Relaxed surfaces of Mo3N2Au2 (P63/mmc)

Miller indices refer to the conventional cell with roughly a = 2.9 Å, c = 25.8 Å. A slab's termination, or an adsorbate's site, needn't be the most stable one. Unless it was free, the lattice is the bulk crystal's, which may come from another functional.

A (0001) slab (4 Au, 6 Mo and 4 N atoms), relaxed in r2SCAN:
14
Lattice="2.8763 0 0 -1.4382 2.491 0 0 0 37.426" pbc="T T F"
Au 1.438 0.83 7.31
Mo 0 0 9.618
N 1.438 0.83 10.978
Mo 0 0 12.393
N 1.438 0.83 13.799
Mo 0 0 15.174
Au 1.438 0.83 17.487
Au 0 1.661 19.939
Mo 0 0 22.252
N 0 1.661 23.627
Mo 0 0 25.033
N 0 1.661 26.448
Mo 0 0 27.808
Au 0 1.661 30.116

A (0001) slab with CO added as an adsorbate (12 Au, 1 C, 18 Mo, 12 N and 1 O atoms), relaxed in r2SCAN with the first 36 atoms held:
44
Lattice="0 4.982 0 -4.3145 2.491 0 0 0 37.426" pbc="T T F"
Au -1.438 0.83 6.06
Au -2.876 3.321 6.06
Au 0 3.321 6.06
Mo 0 0 8.368
Mo -1.438 2.491 8.368
Mo -2.876 4.982 8.368
N -1.438 0.83 9.728
N -2.876 3.321 9.728
N 0 3.321 9.728
Mo 0 0 11.143
Mo -1.438 2.491 11.143
Mo -2.876 4.982 11.143
N -1.438 0.83 12.549
N -2.876 3.321 12.549
N 0 3.321 12.549
Mo 0 0 13.924
Mo -1.438 2.491 13.924
Mo -2.876 4.982 13.924
Au -1.438 0.83 16.237
Au -2.876 3.321 16.237
Au 0 3.321 16.237
Au -2.876 1.661 18.689
Au 0 1.661 18.689
Au -1.438 4.152 18.689
Mo 0 0 21.002
Mo -1.438 2.491 21.002
Mo -2.876 4.982 21.002
N -2.876 1.661 22.377
N 0 1.661 22.377
N -1.438 4.152 22.377
Mo 0 0 23.783
Mo -1.438 2.491 23.783
Mo -2.876 4.982 23.783
N -2.876 1.661 25.198
N 0 1.661 25.198
N -1.438 4.152 25.198
Mo 0 0.022 26.566
Mo -1.42 2.48 26.566
Mo -2.895 4.971 26.566
Au -2.876 1.661 28.823
Au -1.438 4.152 28.823
Au 0 1.66 29.026
C -4.314 4.151 31.062
O -0.001 1.656 32.198

A (0001) slab with CO added as an adsorbate (12 Au, 1 C, 18 Mo, 12 N and 1 O atoms), relaxed in r2SCAN with the first 36 atoms held:
44
Lattice="0 4.982 0 -4.3145 2.491 0 0 0 37.426" pbc="T T F"
Au -1.438 0.83 6.06
Au -2.876 3.321 6.06
Au 0 3.321 6.06
Mo 0 0 8.368
Mo -1.438 2.491 8.368
Mo -2.876 4.982 8.368
N -1.438 0.83 9.728
N -2.876 3.321 9.728
N 0 3.321 9.728
Mo 0 0 11.143
Mo -1.438 2.491 11.143
Mo -2.876 4.982 11.143
N -1.438 0.83 12.549
N -2.876 3.321 12.549
N 0 3.321 12.549
Mo 0 0 13.924
Mo -1.438 2.491 13.924
Mo -2.876 4.982 13.924
Au -1.438 0.83 16.237
Au -2.876 3.321 16.237
Au 0 3.321 16.237
Au -2.876 1.661 18.689
Au 0 1.661 18.689
Au -1.438 4.152 18.689
Mo 0 0 21.002
Mo -1.438 2.491 21.002
Mo -2.876 4.982 21.002
N -2.876 1.661 22.377
N 0 1.661 22.377
N -1.438 4.152 22.377
Mo 0 0 23.783
Mo -1.438 2.491 23.783
Mo -2.876 4.982 23.783
N -2.876 1.661 25.198
N 0 1.661 25.198
N -1.438 4.152 25.198
Mo -4.296 2.48 26.534
Mo -1.435 2.507 26.583
Mo -2.888 4.971 26.583
Au -2.855 1.648 28.832
Au -4.282 4.134 28.928
Au -1.406 4.132 28.928
C -0.739 0.427 30.677
O -0.706 0.408 31.823

A (0001) slab (12 Au, 18 Mo and 12 N atoms), relaxed in HSE06+D4 with the first 36 atoms held:
42
Lattice="0 4.982 0 -4.3145 2.491 0 0 0 37.426" pbc="T T F"
Au -1.438 0.83 6.06
Au -2.876 3.321 6.06
Au 0 3.321 6.06
Mo 0 0 8.368
Mo -1.438 2.491 8.368
Mo -2.876 4.982 8.368
N -1.438 0.83 9.728
N -2.876 3.321 9.728
N 0 3.321 9.728
Mo 0 0 11.143
Mo -1.438 2.491 11.143
Mo -2.876 4.982 11.143
N -1.438 0.83 12.549
N -2.876 3.321 12.549
N 0 3.321 12.549
Mo 0 0 13.924
Mo -1.438 2.491 13.924
Mo -2.876 4.982 13.924
Au -1.438 0.83 16.237
Au -2.876 3.321 16.237
Au 0 3.321 16.237
Au -2.876 1.661 18.689
Au 0 1.661 18.689
Au -1.438 4.152 18.689
Mo 0 0 21.002
Mo -1.438 2.491 21.002
Mo -2.876 4.982 21.002
N -2.876 1.661 22.377
N 0 1.661 22.377
N -1.438 4.152 22.377
Mo 0 0 23.783
Mo -1.438 2.491 23.783
Mo -2.876 4.982 23.783
N -2.876 1.661 25.198
N 0 1.661 25.198
N -1.438 4.152 25.198
Mo 0 0 26.496
Mo -1.438 2.491 26.496
Mo -2.876 4.982 26.496
Au -2.876 1.661 28.768
Au 0 1.661 28.768
Au -1.438 4.152 28.768

A (0001) slab with CO added as an adsorbate (12 Au, 1 C, 18 Mo, 12 N and 1 O atoms), relaxed in HSE06+D4 with the first 36 atoms held:
44
Lattice="0 4.982 0 -4.3145 2.491 0 0 0 37.426" pbc="T T F"
Au -1.438 0.83 6.06
Au -2.876 3.321 6.06
Au 0 3.321 6.06
Mo 0 0 8.368
Mo -1.438 2.491 8.368
Mo -2.876 4.982 8.368
N -1.438 0.83 9.728
N -2.876 3.321 9.728
N 0 3.321 9.728
Mo 0 0 11.143
Mo -1.438 2.491 11.143
Mo -2.876 4.982 11.143
N -1.438 0.83 12.549
N -2.876 3.321 12.549
N 0 3.321 12.549
Mo 0 0 13.924
Mo -1.438 2.491 13.924
Mo -2.876 4.982 13.924
Au -1.438 0.83 16.237
Au -2.876 3.321 16.237
Au 0 3.321 16.237
Au -2.876 1.661 18.689
Au 0 1.661 18.689
Au -1.438 4.152 18.689
Mo 0 0 21.002
Mo -1.438 2.491 21.002
Mo -2.876 4.982 21.002
N -2.876 1.661 22.377
N 0 1.661 22.377
N -1.438 4.152 22.377
Mo 0 0 23.783
Mo -1.438 2.491 23.783
Mo -2.876 4.982 23.783
N -2.876 1.661 25.198
N 0 1.661 25.198
N -1.438 4.152 25.198
Mo 0 0.03 26.501
Mo -1.412 2.476 26.501
Mo -2.902 4.967 26.501
Au -2.876 1.661 28.737
Au -1.438 4.152 28.737
Au 0 1.661 28.941
C 0 1.66 31.004
O -0.001 1.658 32.133
